Relaxed structures from a DFT study of these cases:
- the reaction NH2* + Hacac → acac* + NH3 (Hacac = acetylacetone (enol)) on amorphous Si3N4 with 4.3 NH2 and 4.3 NH per nm²
- the reaction Hacac → acac* + H* (by O-H scission, opening one of the surface's Si-N bonds; Hacac = acetylacetone (enol)) on amorphous Si3N4 with 4.3 NH2 and 4.3 NH per nm²
- acetylacetone (enol) adsorbed on amorphous Si3N4 with 4.3 NH2 and 4.3 NH per nm²

They can include metastable forms and reference structures, such as a clean host or a free molecule. Learned potentials proposed many of the starting structures, and made any amorphous part.

A slab (C5H33N45O2Si31), relaxed in r2SCAN+rVV10 with the first 39 atoms held:
116
Lattice="10.7284 0 0 0.5929 10.8538 0 0 0 30" pbc="T T F"
H 2.188 4.547 6
H 5.754 2.33 6.18
H 10.494 4.261 6.169
H 3.997 7.335 6.398
H 6.981 8.052 6.417
H 3.483 2.948 6.589
H 6.258 10.457 6.727
H 5.228 4.859 6.786
Si 1.007 4.577 6.898
H 1.956 8.568 7.009
H 10.335 1.802 7.178
N 3.734 6.919 7.282
Si 5.192 1.868 7.478
N 3.711 2.662 7.536
N 8.811 6.255 7.483
H 2.967 10.382 7.474
N 5.474 0.144 7.553
H 8.732 0.884 7.606
H 11.187 8.916 7.608
N 0.959 6.191 7.706
Si 7.428 7.49 7.714
N 8.138 0.096 7.828
Si 4.791 5.75 7.882
Si 2.231 7.385 7.867
N 10.335 8.554 8.019
N 1.193 3.546 8.275
Si 10.277 6.88 8.401
N 3.258 10.443 8.433
Si 10.619 2.415 8.501
N 6.178 6.616 8.522
Si 6.697 0.455 8.707
N 6.376 2.136 8.839
Si 2.889 3.427 8.774
Si 9.291 9.658 8.783
Si 8.696 4.95 8.914
N 7.897 8.588 8.904
N 9.094 3.269 8.985
N 3.942 4.813 9.137
N 2.371 7.853 9.543
Si 2.261 0.796 9.614
N 0.543 1.151 9.568
Si 3.476 9.259 9.637
Si 7.491 3.034 9.847
N 9.791 5.972 9.793
N 7.275 4.75 9.897
N 3.083 2.264 9.995
N 4.973 8.628 9.999
Si 6.618 8.927 10.014
Si 6.407 6.201 10.22
N 7.1 10.53 10.334
N 9.652 10.539 10.291
Si 3.924 5.08 10.826
N 3.4 10.557 10.806
Si 10.523 0.28 10.897
Si 1.999 7.062 11.102
N 6.968 7.627 11.14
N 5 6.278 11.234
N 2.303 5.335 11.269
N 7.761 2.481 11.477
Si 10.052 5.745 11.454
Si 8.434 10.308 11.467
Si 3.645 2.438 11.623
N 4.638 3.785 11.643
Si 4.749 7.943 11.646
N 0.972 9.693 11.602
N 10.53 4.11 11.813
N 0.415 7.04 11.751
N 3.056 8.012 12.135
N 4.723 1.234 12.187
N 10.439 1.358 12.281
Si 9.41 2.799 12.287
N 9.01 8.839 12.274
Si 4.338 10.696 12.265
Si 1.464 4.258 12.394
Si 10.671 8.56 12.384
Si 6.423 1.725 12.52
N 8.755 6.052 12.542
Si 7.961 7.524 12.504
N 2.208 2.683 12.573
H 4.958 4.091 12.557
N 5.197 9.274 12.681
N 7.248 0.252 12.84
Si 2.145 9.367 12.84
H 6.122 9.459 13.042
Si 1.241 1.401 13.228
H 8.51 5.3 13.185
N 2.913 10.842 13.32
H 7.757 0.159 13.706
N 8.966 3.284 13.878
O 7.137 7.751 13.931
N 0.849 8.803 13.865
N 6.227 2.575 13.993
N 1.597 4.962 13.955
H 6.432 3.568 14.112
H 1.265 5.905 14.084
H 5.317 2.4 14.398
H 8.236 2.785 14.372
H 9.772 3.422 14.478
O 6.383 5.269 14.637
H 0.966 8.108 14.588
H 1.361 4.372 14.741
N 0.747 1.838 14.83
H 9.073 9.355 14.97
H 10.649 1.346 15.145
C 7.605 7.826 15.18
H 7.455 9.927 15.401
H 1.478 1.69 15.515
C 8.19 9.137 15.579
C 6.934 5.499 15.711
C 7.513 6.784 16.041
H 6.609 3.5 16.439
H 8.474 9.137 16.629
C 7.045 4.436 16.78
H 8.095 4.279 17.038
H 7.903 6.926 17.04
H 6.541 4.77 17.691

A slab (C5H33N45O2Si31), relaxed in r2SCAN+rVV10 with the first 39 atoms held:
116
Lattice="10.7284 0 0 0.5929 10.8538 0 0 0 30" pbc="T T F"
H 2.188 4.547 6
H 5.754 2.33 6.18
H 10.494 4.26 6.169
H 3.997 7.335 6.398
H 6.981 8.052 6.418
H 3.483 2.948 6.589
H 6.258 10.457 6.727
H 5.228 4.858 6.786
Si 1.007 4.578 6.898
H 1.956 8.568 7.009
H 10.335 1.802 7.178
N 3.734 6.919 7.282
Si 5.192 1.868 7.478
N 3.711 2.662 7.536
N 8.811 6.255 7.483
H 2.967 10.382 7.474
N 5.474 0.144 7.553
H 8.732 0.884 7.606
H 11.187 8.916 7.608
N 0.959 6.191 7.706
Si 7.428 7.49 7.714
N 8.138 0.096 7.828
Si 4.791 5.75 7.882
Si 2.231 7.385 7.867
N 10.335 8.554 8.019
N 1.193 3.546 8.275
Si 10.277 6.88 8.401
N 3.258 10.443 8.433
Si 10.619 2.415 8.501
N 6.178 6.616 8.522
Si 6.696 0.455 8.708
N 6.376 2.136 8.839
Si 2.89 3.427 8.774
Si 9.291 9.658 8.783
Si 8.696 4.95 8.914
N 7.897 8.588 8.904
N 9.094 3.269 8.985
N 3.942 4.813 9.137
N 2.371 7.853 9.543
Si 2.262 0.8 9.616
N 0.54 1.141 9.563
Si 3.481 9.263 9.636
Si 7.496 3.029 9.839
N 9.8 5.962 9.79
N 7.274 4.74 9.894
N 3.082 2.266 10.001
N 4.98 8.653 10.039
Si 6.639 8.914 10.036
Si 6.411 6.193 10.207
N 7.101 10.528 10.342
N 9.645 10.522 10.314
Si 3.911 5.096 10.823
N 3.41 10.562 10.81
Si 10.523 0.273 10.9
Si 1.964 7.069 11.105
N 7.045 7.576 11.079
N 4.993 6.296 11.202
N 2.288 5.347 11.277
N 7.783 2.458 11.457
Si 10.048 5.74 11.452
Si 8.421 10.345 11.505
Si 3.654 2.455 11.63
N 4.631 3.808 11.637
Si 4.693 7.932 11.64
N 0.959 9.687 11.617
N 10.529 4.104 11.81
N 11.108 7.062 11.753
N 4.738 1.259 12.221
N 3.026 7.995 12.152
N 10.476 1.358 12.273
Si 9.426 2.777 12.274
Si 4.374 10.702 12.254
Si 1.459 4.258 12.399
Si 10.633 8.578 12.422
N 8.951 8.862 12.367
Si 6.442 1.773 12.547
H 4.923 4.153 12.549
Si 7.935 7.498 12.494
N 2.222 2.692 12.588
N 8.766 6.039 12.554
N 5.276 9.267 12.621
Si 2.138 9.369 12.842
N 7.387 0.391 12.892
Si 1.266 1.396 13.23
H 8.521 5.276 13.181
N 2.948 10.826 13.324
H 5.426 9.097 13.607
H 7.834 10.673 13.711
N 6.207 2.749 13.939
N 8.978 3.258 13.878
O 6.99 7.506 13.876
N 0.85 8.815 13.88
H 6.734 3.603 14.046
N 1.546 4.964 13.966
O 5.051 5.587 14.148
H 1.254 5.925 14.067
H 5.248 2.889 14.221
H 8.413 2.606 14.409
H 9.805 3.473 14.425
H 0.969 8.14 14.621
H 1.229 4.391 14.737
N 0.763 1.821 14.832
H 10.672 1.312 15.14
C 7.293 7.177 15.132
H 9.405 7.268 15.158
C 5.312 5.669 15.342
H 1.493 1.681 15.52
H 8.638 8.814 15.462
C 8.563 7.744 15.671
H 3.537 4.622 15.872
C 6.464 6.393 15.866
C 4.463 4.934 16.354
H 5.007 4.052 16.706
H 8.66 7.566 16.74
H 6.708 6.257 16.912
H 4.253 5.552 17.229

A slab (H28N46Si31), relaxed in r2SCAN+rVV10 with the first 39 atoms held:
105
Lattice="10.7284 0 0 0.5929 10.8538 0 0 0 30" pbc="T T F"
H 2.188 4.547 6
H 5.754 2.33 6.18
H 10.494 4.261 6.169
H 3.997 7.335 6.398
H 6.981 8.052 6.417
H 3.483 2.948 6.589
H 6.258 10.457 6.727
H 5.228 4.859 6.786
Si 1.007 4.577 6.898
H 1.956 8.568 7.009
H 10.335 1.802 7.178
N 3.734 6.919 7.282
Si 5.192 1.868 7.478
N 3.711 2.662 7.536
N 8.811 6.255 7.483
H 2.967 10.382 7.474
N 5.474 0.144 7.553
H 8.732 0.884 7.606
H 11.187 8.916 7.608
N 0.959 6.191 7.706
Si 7.428 7.49 7.714
N 8.138 0.096 7.828
Si 4.791 5.75 7.882
Si 2.231 7.385 7.867
N 10.335 8.554 8.019
N 1.193 3.546 8.275
Si 10.277 6.88 8.401
N 3.258 10.443 8.433
Si 10.619 2.415 8.501
N 6.178 6.616 8.522
Si 6.697 0.455 8.707
N 6.376 2.136 8.839
Si 2.889 3.427 8.774
Si 9.291 9.658 8.783
Si 8.696 4.95 8.914
N 7.897 8.588 8.904
N 9.094 3.269 8.985
N 3.942 4.813 9.137
N 2.371 7.853 9.543
Si 2.254 0.796 9.612
N 0.534 1.143 9.567
Si 3.473 9.262 9.639
Si 7.492 3.033 9.843
N 9.796 5.97 9.789
N 7.276 4.75 9.899
N 3.075 2.261 9.994
N 4.974 8.641 9.991
Si 6.623 8.93 10.009
Si 6.405 6.203 10.218
N 7.102 10.533 10.34
N 9.648 10.518 10.304
Si 3.914 5.084 10.822
N 3.395 10.564 10.811
Si 10.522 0.265 10.9
Si 1.999 7.075 11.112
N 6.942 7.638 11.145
N 4.995 6.275 11.228
N 2.298 5.343 11.275
Si 10.056 5.75 11.45
N 7.77 2.462 11.465
Si 8.432 10.297 11.489
Si 3.64 2.437 11.621
N 4.632 3.779 11.611
Si 4.778 7.948 11.631
N 0.956 9.679 11.619
N 10.53 4.11 11.812
N 0.412 7.047 11.759
N 3.076 8.022 12.14
N 4.719 1.245 12.226
N 10.449 1.352 12.276
Si 9.422 2.786 12.269
N 8.963 8.822 12.318
Si 4.326 10.7 12.278
Si 1.463 4.258 12.395
Si 10.638 8.556 12.414
Si 6.425 1.743 12.528
H 5.023 4.055 12.502
N 8.758 6.041 12.526
N 2.208 2.683 12.575
Si 7.895 7.489 12.564
N 5.222 9.285 12.694
H 6.186 9.574 12.835
N 7.271 0.285 12.858
Si 2.134 9.356 12.851
H 8.511 5.271 13.14
Si 1.243 1.398 13.231
N 2.908 10.833 13.328
H 8.157 10.841 13.775
N 6.221 2.739 13.903
N 8.987 3.262 13.88
N 0.845 8.795 13.877
N 1.597 4.96 13.958
N 6.972 7.41 14
H 6.786 3.554 14.084
H 1.278 5.908 14.085
H 6.215 8.034 14.228
H 8.448 2.601 14.426
H 5.322 2.763 14.356
H 9.821 3.495 14.411
H 0.947 8.127 14.627
H 1.361 4.374 14.747
N 0.752 1.834 14.833
H 7.413 7.031 14.824
H 10.663 1.33 15.153
H 1.487 1.691 15.515

A slab (C5H33N45O2Si31), relaxed in r2SCAN+rVV10 with the first 39 atoms held:
116
Lattice="10.7284 0 0 0.5929 10.8538 0 0 0 30" pbc="T T F"
H 2.188 4.547 6
H 5.754 2.33 6.18
H 10.494 4.261 6.169
H 3.997 7.335 6.398
H 6.981 8.052 6.417
H 3.483 2.948 6.589
H 6.258 10.457 6.727
H 5.228 4.859 6.786
Si 1.007 4.577 6.898
H 1.956 8.568 7.009
H 10.335 1.802 7.178
N 3.734 6.919 7.282
Si 5.192 1.868 7.478
N 3.711 2.662 7.536
N 8.811 6.255 7.483
H 2.967 10.382 7.474
N 5.474 0.144 7.553
H 8.732 0.884 7.606
H 11.187 8.916 7.608
N 0.959 6.191 7.706
Si 7.428 7.49 7.714
N 8.138 0.096 7.828
Si 4.791 5.75 7.882
Si 2.231 7.385 7.867
N 10.335 8.554 8.019
N 1.193 3.546 8.275
Si 10.277 6.88 8.401
N 3.258 10.443 8.433
Si 10.619 2.415 8.501
N 6.178 6.616 8.522
Si 6.697 0.455 8.707
N 6.376 2.136 8.839
Si 2.889 3.427 8.774
Si 9.291 9.658 8.783
Si 8.696 4.95 8.914
N 7.897 8.588 8.904
N 9.094 3.269 8.985
N 3.942 4.813 9.137
N 2.371 7.853 9.543
Si 2.263 0.794 9.618
N 0.544 1.138 9.558
Si 3.487 9.262 9.631
Si 7.499 3.027 9.84
N 9.79 5.97 9.784
N 7.273 4.739 9.889
N 3.079 2.262 9.998
N 4.982 8.627 9.998
Si 6.641 8.921 10.039
Si 6.428 6.199 10.217
N 7.106 10.533 10.345
N 9.652 10.524 10.312
Si 3.935 5.087 10.825
N 3.431 10.56 10.811
Si 10.532 0.27 10.899
Si 1.965 7.075 11.105
N 7.032 7.593 11.101
N 5.014 6.283 11.249
N 2.314 5.344 11.312
Si 10.021 5.757 11.44
N 7.792 2.454 11.456
Si 8.433 10.342 11.51
Si 3.661 2.445 11.622
N 4.648 3.783 11.595
Si 4.711 7.947 11.613
N 0.969 9.686 11.619
N 11.108 7.055 11.737
N 10.504 4.114 11.782
N 3.042 7.99 12.144
N 4.74 1.268 12.254
N 10.496 1.364 12.262
Si 9.439 2.763 12.289
Si 1.419 4.218 12.305
Si 4.376 10.705 12.274
Si 10.643 8.571 12.422
N 8.967 8.868 12.365
Si 6.462 1.773 12.547
H 5.14 3.989 12.462
N 8.696 6.012 12.492
Si 7.924 7.519 12.539
N 2.214 2.708 12.572
N 5.262 9.275 12.595
N 7.389 0.385 12.899
Si 2.14 9.359 12.85
Si 1.268 1.386 13.264
N 2.942 10.826 13.328
H 8.807 5.554 13.39
H 5.788 9.122 13.45
H 7.896 10.678 13.734
N 6.223 2.903 13.818
O 1.175 4.89 13.845
H 3.709 5.895 13.804
N 9.09 3.115 13.939
N 0.872 8.762 13.874
N 7.062 7.644 14.046
H 7.08 3.303 14.19
H 6.453 6.856 14.244
H 9.569 3.891 14.386
H 3.684 4.243 14.412
H 5.559 2.645 14.533
H 1.015 8.002 14.526
H 9.033 2.318 14.557
C 3.404 5.272 14.651
C 1.927 5.365 14.815
H 7.704 7.721 14.829
N 0.856 1.629 14.905
H 0.453 2.496 15.219
O 9.758 5.696 15.418
H 3.929 5.602 15.546
H 1.531 1.274 15.566
C 1.349 5.947 15.909
C 10.661 6.159 16.121
H 2.022 6.347 16.657
H 10.629 8.081 17.06
C 10.311 7.059 17.286
H 9.237 7.045 17.457
H 10.837 6.752 18.192

A slab (C5H33N45O2Si31), relaxed in r2SCAN+rVV10 with the first 39 atoms held:
116
Lattice="10.7284 0 0 0.5929 10.8538 0 0 0 30" pbc="T T F"
H 2.188 4.547 6
H 5.754 2.33 6.18
H 10.494 4.26 6.169
H 3.997 7.335 6.398
H 6.981 8.052 6.418
H 3.483 2.948 6.589
H 6.258 10.457 6.727
H 5.228 4.858 6.786
Si 1.007 4.578 6.898
H 1.956 8.568 7.009
H 10.335 1.802 7.178
N 3.734 6.919 7.282
Si 5.192 1.868 7.478
N 3.711 2.662 7.536
N 8.811 6.255 7.483
H 2.967 10.382 7.474
N 5.474 0.144 7.553
H 8.732 0.884 7.606
H 11.187 8.916 7.608
N 0.959 6.191 7.706
Si 7.428 7.49 7.714
N 8.138 0.096 7.828
Si 4.791 5.75 7.882
Si 2.231 7.385 7.867
N 10.335 8.554 8.019
N 1.193 3.546 8.275
Si 10.277 6.88 8.401
N 3.258 10.443 8.433
Si 10.619 2.415 8.501
N 6.178 6.616 8.522
Si 6.696 0.455 8.708
N 6.376 2.136 8.839
Si 2.89 3.427 8.774
Si 9.291 9.658 8.783
Si 8.696 4.95 8.914
N 7.897 8.588 8.904
N 9.094 3.269 8.985
N 3.942 4.813 9.137
N 2.371 7.853 9.543
Si 2.263 0.794 9.617
N 0.543 1.138 9.557
Si 3.488 9.263 9.63
Si 7.499 3.027 9.84
N 9.791 5.969 9.783
N 7.272 4.739 9.887
N 3.078 2.262 9.999
N 4.982 8.627 9.998
Si 6.642 8.921 10.04
Si 6.429 6.199 10.217
N 7.106 10.533 10.345
N 9.651 10.522 10.313
Si 3.935 5.088 10.825
N 3.431 10.561 10.81
Si 10.531 0.27 10.899
Si 1.965 7.075 11.105
N 7.035 7.592 11.099
N 5.015 6.283 11.25
N 2.314 5.344 11.312
Si 10.021 5.757 11.439
N 7.793 2.455 11.456
Si 8.433 10.341 11.511
Si 3.661 2.445 11.622
N 4.648 3.783 11.595
Si 4.71 7.947 11.613
N 0.969 9.686 11.619
N 11.107 7.055 11.738
N 10.505 4.114 11.783
N 3.042 7.99 12.144
N 4.741 1.269 12.253
N 10.496 1.363 12.262
Si 9.439 2.763 12.289
Si 1.42 4.217 12.306
Si 4.378 10.704 12.272
Si 10.643 8.571 12.423
N 8.966 8.868 12.369
Si 6.462 1.774 12.546
H 5.138 3.99 12.463
N 8.696 6.01 12.491
Si 7.924 7.517 12.54
N 2.215 2.707 12.572
N 5.263 9.275 12.594
N 7.39 0.386 12.899
Si 2.14 9.36 12.851
Si 1.268 1.385 13.263
N 2.943 10.826 13.326
H 8.804 5.549 13.387
H 5.78 9.118 13.454
H 7.899 10.681 13.736
N 6.222 2.902 13.818
O 1.177 4.888 13.846
H 3.712 5.889 13.796
N 9.09 3.116 13.938
N 0.873 8.761 13.874
N 7.058 7.636 14.045
H 7.076 3.306 14.193
H 6.461 6.84 14.244
H 9.569 3.891 14.387
H 3.684 4.244 14.426
H 5.555 2.646 14.531
H 1.018 8.001 14.526
H 9.021 2.32 14.557
C 3.405 5.276 14.651
C 1.927 5.372 14.813
H 7.696 7.727 14.83
N 0.853 1.624 14.904
H 0.432 2.484 15.215
O 9.759 5.691 15.419
H 3.929 5.617 15.542
H 1.535 1.285 15.566
C 1.349 5.964 15.901
C 10.66 6.18 16.105
H 2.021 6.375 16.644
H 10.598 8.141 16.952
C 10.308 7.124 17.234
H 9.237 7.096 17.422
H 10.855 6.876 18.145

A slab (C5H36N46O2Si31), relaxed in r2SCAN+rVV10 with the first 39 atoms held:
120
Lattice="10.7284 0 0 0.5929 10.8538 0 0 0 30" pbc="T T F"
H 2.188 4.547 6
H 5.754 2.33 6.18
H 10.494 4.26 6.169
H 3.997 7.335 6.398
H 6.981 8.052 6.418
H 3.483 2.948 6.589
H 6.258 10.457 6.727
H 5.228 4.858 6.786
Si 1.007 4.578 6.898
H 1.956 8.568 7.009
H 10.335 1.802 7.178
N 3.734 6.919 7.282
Si 5.192 1.868 7.478
N 3.711 2.662 7.536
N 8.811 6.255 7.483
H 2.967 10.382 7.474
N 5.474 0.144 7.553
H 8.732 0.884 7.606
H 11.187 8.916 7.608
N 0.959 6.191 7.706
Si 7.428 7.49 7.714
N 8.138 0.096 7.828
Si 4.791 5.75 7.882
Si 2.231 7.385 7.867
N 10.335 8.554 8.019
N 1.193 3.546 8.276
Si 10.277 6.88 8.401
N 3.258 10.443 8.433
Si 10.619 2.415 8.501
N 6.178 6.616 8.522
Si 6.696 0.455 8.708
N 6.376 2.136 8.84
Si 2.89 3.427 8.774
Si 9.291 9.658 8.783
Si 8.696 4.95 8.914
N 7.897 8.588 8.904
N 9.094 3.269 8.985
N 3.942 4.813 9.137
N 2.371 7.853 9.543
Si 2.256 0.796 9.613
N 0.536 1.137 9.561
Si 3.485 9.26 9.632
Si 7.501 3.028 9.836
N 9.8 5.965 9.784
N 7.274 4.739 9.89
N 3.07 2.262 10
N 4.98 8.638 10.024
Si 6.643 8.912 10.042
Si 6.425 6.199 10.216
N 7.099 10.529 10.343
N 9.643 10.524 10.319
Si 3.921 5.095 10.823
N 3.414 10.56 10.807
Si 10.527 0.267 10.904
Si 1.96 7.066 11.109
N 7.041 7.585 11.092
N 5.011 6.282 11.242
N 2.296 5.341 11.287
Si 10.018 5.747 11.443
N 7.801 2.454 11.454
Si 8.419 10.34 11.511
Si 3.655 2.453 11.621
N 4.64 3.791 11.59
Si 4.713 7.937 11.631
N 0.955 9.669 11.607
N 10.509 4.115 11.81
N 11.1 7.048 11.771
N 4.737 1.268 12.243
N 3.036 7.984 12.154
Si 4.375 10.705 12.249
N 10.506 1.352 12.279
Si 9.444 2.756 12.282
Si 1.429 4.245 12.374
Si 10.617 8.576 12.427
N 8.937 8.861 12.375
Si 6.456 1.776 12.528
H 5.116 4.005 12.463
N 8.703 6.011 12.504
N 2.23 2.713 12.589
Si 7.895 7.502 12.563
N 5.279 9.282 12.601
Si 2.134 9.357 12.83
N 7.389 0.396 12.901
H 8.56 5.306 13.215
Si 1.303 1.404 13.269
N 2.943 10.812 13.312
H 5.524 9.108 13.566
H 7.783 10.661 13.699
N 6.212 2.926 13.78
N 9.052 3.198 13.926
N 0.849 8.817 13.877
N 1.317 4.857 14.007
N 7.02 7.504 14.042
H 7.046 3.372 14.144
H 0.945 5.799 14.061
H 9.846 3.686 14.33
H 8.834 2.409 14.528
H 5.523 2.707 14.483
H 2.198 4.84 14.507
H 6.88 6.623 14.511
H 0.948 8.151 14.629
H 7.101 8.266 14.703
N 1.01 1.775 14.917
H 0.843 2.749 15.129
H 0.373 1.179 15.426
H 4.035 10.579 15.393
O 6.955 10.136 15.693
H 7.521 0.285 15.94
H 4.693 9.069 16.053
C 4.627 10.145 16.212
C 5.989 10.753 16.219
O 7.875 1.178 16.282
H 7.501 3.769 16.5
C 5.583 1.194 16.791
C 6.819 1.789 16.783
H 4.09 10.363 17.136
H 4.74 1.72 17.216
C 7.092 3.151 17.304
H 6.191 3.615 17.698
H 7.851 3.106 18.087

A slab (H28N46Si31), relaxed in r2SCAN+rVV10 with the first 39 atoms held:
105
Lattice="10.7284 0 0 0.5929 10.8538 0 0 0 30" pbc="T T F"
H 2.188 4.547 6
H 5.754 2.33 6.18
H 10.494 4.26 6.169
H 3.997 7.335 6.398
H 6.981 8.052 6.418
H 3.483 2.948 6.589
H 6.258 10.457 6.727
H 5.228 4.858 6.786
Si 1.007 4.578 6.898
H 1.956 8.568 7.009
H 10.335 1.802 7.178
N 3.734 6.919 7.282
Si 5.192 1.868 7.478
N 3.711 2.662 7.536
N 8.811 6.255 7.483
H 2.967 10.382 7.474
N 5.474 0.144 7.553
H 8.732 0.884 7.606
H 11.187 8.916 7.608
N 0.959 6.191 7.706
Si 7.428 7.49 7.714
N 8.138 0.096 7.828
Si 4.791 5.75 7.882
Si 2.231 7.385 7.867
N 10.335 8.554 8.019
N 1.193 3.546 8.276
Si 10.277 6.88 8.401
N 3.258 10.443 8.433
Si 10.619 2.415 8.501
N 6.178 6.616 8.522
Si 6.696 0.455 8.708
N 6.376 2.136 8.84
Si 2.89 3.427 8.774
Si 9.291 9.658 8.783
Si 8.696 4.95 8.914
N 7.897 8.588 8.904
N 9.094 3.269 8.985
N 3.942 4.813 9.137
N 2.371 7.853 9.543
Si 2.262 0.796 9.616
N 0.54 1.135 9.557
Si 3.484 9.262 9.63
Si 7.498 3.028 9.839
N 9.796 5.968 9.783
N 7.276 4.741 9.896
N 3.079 2.261 9.997
N 4.979 8.627 9.998
Si 6.638 8.919 10.039
Si 6.423 6.199 10.214
N 7.104 10.531 10.345
N 9.649 10.517 10.316
Si 3.922 5.09 10.826
N 3.424 10.56 10.811
Si 10.532 0.265 10.9
Si 1.964 7.063 11.103
N 7.032 7.59 11.099
N 5.012 6.282 11.247
N 2.298 5.337 11.283
Si 10.029 5.747 11.438
N 7.794 2.456 11.458
Si 8.428 10.335 11.51
Si 3.653 2.448 11.624
N 4.639 3.788 11.6
Si 4.702 7.944 11.613
N 0.964 9.675 11.614
N 10.509 4.113 11.789
N 11.107 7.047 11.755
N 3.035 7.986 12.144
N 4.739 1.269 12.25
N 10.5 1.357 12.263
Si 9.446 2.757 12.272
Si 4.374 10.706 12.269
Si 1.427 4.236 12.366
Si 10.637 8.569 12.424
N 8.959 8.858 12.374
Si 6.457 1.771 12.544
H 5.112 4.004 12.474
N 8.737 6.032 12.523
Si 7.914 7.512 12.543
N 2.217 2.701 12.576
N 5.26 9.277 12.586
Si 2.141 9.356 12.842
N 7.389 0.384 12.897
H 8.501 5.3 13.181
Si 1.279 1.388 13.266
N 2.941 10.816 13.327
H 5.761 9.118 13.454
H 7.902 10.686 13.737
N 6.228 2.892 13.822
N 9.087 3.183 13.923
N 0.861 8.79 13.874
N 1.302 4.843 13.997
N 7.022 7.627 14.032
H 0.947 5.791 14.057
H 7.064 3.311 14.215
H 6.39 6.863 14.24
H 9.843 3.75 14.297
H 8.987 2.376 14.53
H 5.516 2.683 14.505
H 2.166 4.795 14.523
H 0.965 8.124 14.624
H 7.606 7.784 14.844
N 0.856 1.658 14.907
H 0.753 2.616 15.211
H 1.433 1.144 15.556

A slab (C5H36N46O2Si31), relaxed in r2SCAN+rVV10 with the first 39 atoms held:
120
Lattice="10.7284 0 0 0.5929 10.8538 0 0 0 30" pbc="T T F"
H 2.188 4.547 6
H 5.754 2.33 6.18
H 10.494 4.26 6.169
H 3.997 7.335 6.398
H 6.981 8.052 6.418
H 3.483 2.948 6.589
H 6.258 10.457 6.727
H 5.228 4.858 6.786
Si 1.007 4.578 6.898
H 1.956 8.568 7.009
H 10.335 1.802 7.178
N 3.734 6.919 7.282
Si 5.192 1.868 7.478
N 3.711 2.662 7.536
N 8.811 6.255 7.483
H 2.967 10.382 7.474
N 5.474 0.144 7.553
H 8.732 0.884 7.606
H 11.187 8.916 7.608
N 0.959 6.191 7.706
Si 7.428 7.49 7.714
N 8.138 0.096 7.828
Si 4.791 5.75 7.882
Si 2.231 7.385 7.867
N 10.335 8.554 8.019
N 1.193 3.546 8.276
Si 10.277 6.88 8.401
N 3.258 10.443 8.433
Si 10.619 2.415 8.501
N 6.178 6.616 8.522
Si 6.696 0.455 8.708
N 6.376 2.136 8.84
Si 2.89 3.427 8.774
Si 9.291 9.658 8.783
Si 8.696 4.95 8.914
N 7.897 8.588 8.904
N 9.094 3.269 8.985
N 3.942 4.813 9.137
N 2.371 7.853 9.543
Si 2.244 0.799 9.608
N 0.526 1.119 9.571
Si 3.477 9.272 9.643
Si 7.494 3.034 9.833
N 9.796 5.97 9.782
N 7.274 4.744 9.889
N 3.067 2.263 9.995
Si 6.651 8.912 10.048
N 4.982 8.666 10.051
Si 6.424 6.205 10.215
N 9.71 10.42 10.355
N 7.135 10.528 10.352
Si 3.917 5.102 10.826
N 3.377 10.569 10.806
Si 10.571 0.223 10.968
Si 1.952 7.075 11.097
N 7.06 7.58 11.084
N 5.008 6.295 11.237
N 2.289 5.348 11.291
N 7.785 2.464 11.446
Si 10.005 5.758 11.438
Si 8.441 10.312 11.528
Si 3.658 2.458 11.611
N 4.643 3.798 11.588
Si 4.674 7.944 11.639
N 11.088 7.073 11.74
N 10.494 4.131 11.794
N 0.977 9.716 11.909
N 3.006 7.961 12.14
N 4.737 1.258 12.205
N 10.501 1.4 12.254
Si 9.427 2.773 12.252
Si 4.335 10.714 12.251
Si 1.412 4.253 12.367
Si 10.583 8.562 12.421
N 8.914 8.845 12.419
Si 6.451 1.754 12.529
H 5.113 4.007 12.465
N 8.713 6.019 12.526
N 2.232 2.738 12.581
Si 7.869 7.49 12.576
N 5.22 9.27 12.658
N 7.402 0.387 12.887
Si 2.263 9.234 13.149
Si 1.286 1.414 13.218
H 8.536 5.295 13.212
N 2.342 0.027 13.321
H 5.031 9.077 13.64
N 6.199 2.866 13.812
H 8.109 10.789 13.782
N 9.046 3.191 13.906
N 1.207 4.829 14.004
N 0.727 8.46 14.023
H 0.551 5.589 14.127
N 7.059 7.441 14.087
H 7.002 3.334 14.209
H 9.815 3.706 14.322
H 6.51 6.628 14.325
H 1.016 7.513 14.259
H 8.832 2.398 14.5
H 5.467 2.666 14.476
H 6.642 8.274 14.467
H 2.038 4.999 14.557
O 3.169 8.688 14.602
N 0.813 1.601 14.884
H 10.367 0.223 15
O 10.33 10.31 15.003
H 0.514 2.523 15.17
C 11.019 9.128 15.316
H 9.145 8.051 15.367
H 1.555 1.29 15.501
C 2.781 9.108 15.812
C 10.024 8.199 15.998
H 10.483 7.231 16.214
C 1.504 9.35 16.17
H 4.607 10.049 16.366
H 4.498 8.352 16.82
C 3.928 9.283 16.755
H 9.711 8.647 16.941
H 1.304 9.682 17.182
H 3.602 9.569 17.754
